Relaxed surfaces of Sc4HfN4 (R-3m)

Miller indices refer to the conventional cell with roughly a = 3.1 Å, c = 38.7 Å. A slab's termination, or an adsorbate's site, needn't be the most stable one. Unless it was free, the lattice is the bulk crystal's, which may come from another functional.

A (0001) slab (1 Hf, 4 N and 4 Sc atoms), relaxed in LDA:
9
Lattice="3.1506 0 0 -1.5753 2.7285 0 0 0 25.0229" pbc="T T F"
Sc 0 0 7.497
N 0 1.819 8.633
Sc 1.575 0.91 9.941
N 0 0 11.264
Hf 0 1.819 12.511
N 1.575 0.91 13.759
Sc 0 0 15.082
N 0 1.819 16.39
Sc 1.575 0.91 17.525

A (1 0 -1 10) slab (5 Hf, 20 N and 20 Sc atoms), relaxed in LDA:
45
Lattice="3.1506 0 0 0 15.79 0 0 0 24.0963" pbc="T T F"
Sc 0 6.557 7.488
N 1.575 1.543 7.612
Sc 0 2.933 7.632
N 1.575 7.913 7.582
N 1.575 11.108 7.605
N 1.575 14.167 7.648
Sc 0 9.565 7.692
Hf 0 12.606 7.749
Sc 0 15.724 7.698
N 0 3.158 9.737
Sc 1.575 1.558 9.849
Sc 1.575 4.614 9.836
Sc 1.575 8.002 9.761
N 0 9.476 9.834
N 0 12.647 9.818
N 0 15.75 9.814
Sc 1.575 11.037 9.886
Hf 1.575 14.206 9.895
Hf 0 0 12.048
N 1.575 1.565 12.028
Sc 0 3.161 12.026
N 1.575 4.758 11.969
Sc 0 9.576 11.997
Sc 0 6.214 12.099
N 1.575 11.032 12.127
Sc 0 12.629 12.07
N 1.575 14.225 12.068
Hf 1.575 1.584 14.201
Sc 1.575 4.753 14.21
Sc 1.575 14.232 14.248
N 0 0.04 14.282
N 0 3.143 14.278
N 0 6.314 14.262
Sc 1.575 7.788 14.336
Sc 1.575 11.176 14.26
N 0 12.631 14.36
Hf 0 3.184 16.348
Sc 0 0.066 16.398
N 1.575 1.622 16.448
Sc 0 6.225 16.404
N 1.575 4.682 16.491
N 1.575 7.877 16.514
Sc 0 12.857 16.464
N 1.575 14.247 16.485
Sc 0 9.233 16.608

A (10-17) slab (5 Hf, 20 N and 20 Sc atoms), relaxed in LDA:
45
Lattice="3.1506 0 0 -1.5753 14.3922 0 0 0 26.8799" pbc="T T F"
Sc 0 7.294 7.494
N 1.575 8.588 7.781
Sc 0 10.166 8.175
N 1.575 11.692 8.331
Hf 0 13.141 8.701
N 0 0.296 8.846
Sc 1.575 1.821 9.125
N 0 3.395 9.294
Sc 1.575 4.777 9.452
Sc 1.575 8.26 9.961
N 0 9.717 10.274
Sc 1.575 11.25 10.564
N 0 12.85 10.751
Hf 1.575 14.379 11.068
N 1.575 1.519 11.229
Sc 0 3.098 11.496
N 1.575 4.695 11.64
Sc 0 6.089 11.998
Sc 0 9.471 12.42
N 1.575 10.898 12.765
Sc 0 12.483 12.966
N 1.575 14.052 13.221
Hf 1.575 1.207 13.44
N 0 2.754 13.659
Sc 1.575 4.324 13.914
N 0 5.909 14.115
Sc 1.575 7.335 14.459
Sc 1.575 10.717 14.882
N 0 12.111 15.24
Sc 1.575 13.708 15.384
N 1.575 0.895 15.651
Hf 0 2.427 15.812
N 1.575 3.956 16.129
Sc 0 5.556 16.316
N 1.575 7.09 16.606
Sc 0 8.546 16.919
Sc 0 12.029 17.428
N 1.575 13.411 17.586
Sc 1.575 0.593 17.755
N 0 2.118 18.034
Hf 1.575 3.665 18.179
N 0 5.114 18.549
Sc 1.575 6.64 18.705
N 0 8.219 19.099
Sc 1.575 9.513 19.386

A (10-14) slab (4 Hf, 16 N and 16 Sc atoms), relaxed in LDA:
36
Lattice="3.1506 0 0 0 13.4104 0 0 0 27.1627" pbc="T T F"
Sc 0 7.367 8.303
N 1.575 8.632 8.571
Sc 0 10.178 9.074
N 1.575 11.655 9.36
Hf 0 13.055 9.864
N 1.575 1.145 10.158
Sc 0 2.598 10.594
Sc 1.575 8.202 10.76
N 1.575 4.101 10.927
Sc 0 5.435 11.223
N 0 9.586 11.151
Sc 1.575 11.053 11.57
N 0 12.574 11.885
Hf 1.575 0.631 12.346
N 0 2.107 12.671
Sc 1.575 3.608 13.094
Sc 0 9.168 13.305
N 0 5.116 13.417
N 1.575 10.515 13.746
Sc 1.575 6.463 13.858
Sc 0 12.023 14.069
N 1.575 0.113 14.491
Hf 0 1.59 14.817
N 1.575 3.057 15.278
Sc 0 4.578 15.593
Sc 1.575 10.196 15.94
N 1.575 6.045 16.012
N 0 11.53 16.236
Sc 0 7.429 16.403
Sc 1.575 13.033 16.569
N 0 1.076 17.005
Hf 1.575 2.576 17.299
N 0 3.976 17.803
Sc 1.575 5.453 18.089
N 0 6.999 18.592
Sc 1.575 8.264 18.859
